Relaxed surfaces of SiTe (Cmc21)

Miller indices refer to the conventional cell with roughly a = 3.9 Å, b = 15.3 Å, c = 4.1 Å. A slab's termination, or an adsorbate's site, needn't be the most stable one. Unless it was free, the lattice is the bulk crystal's, which may come from another functional.

A (010) slab (4 Si and 4 Te atoms), relaxed in r2SCAN:
8
Lattice="3.8426 0 0 0 4.0896 0 0 0 26.343" pbc="T T F"
Te 0 0.403 7.14
Si 1.921 0.028 8.746
Si 1.921 2.073 9.959
Te 0 2.455 11.57
Te 1.921 0.41 14.773
Si 0 0.028 16.384
Si 0 2.073 17.597
Te 1.921 2.448 19.203
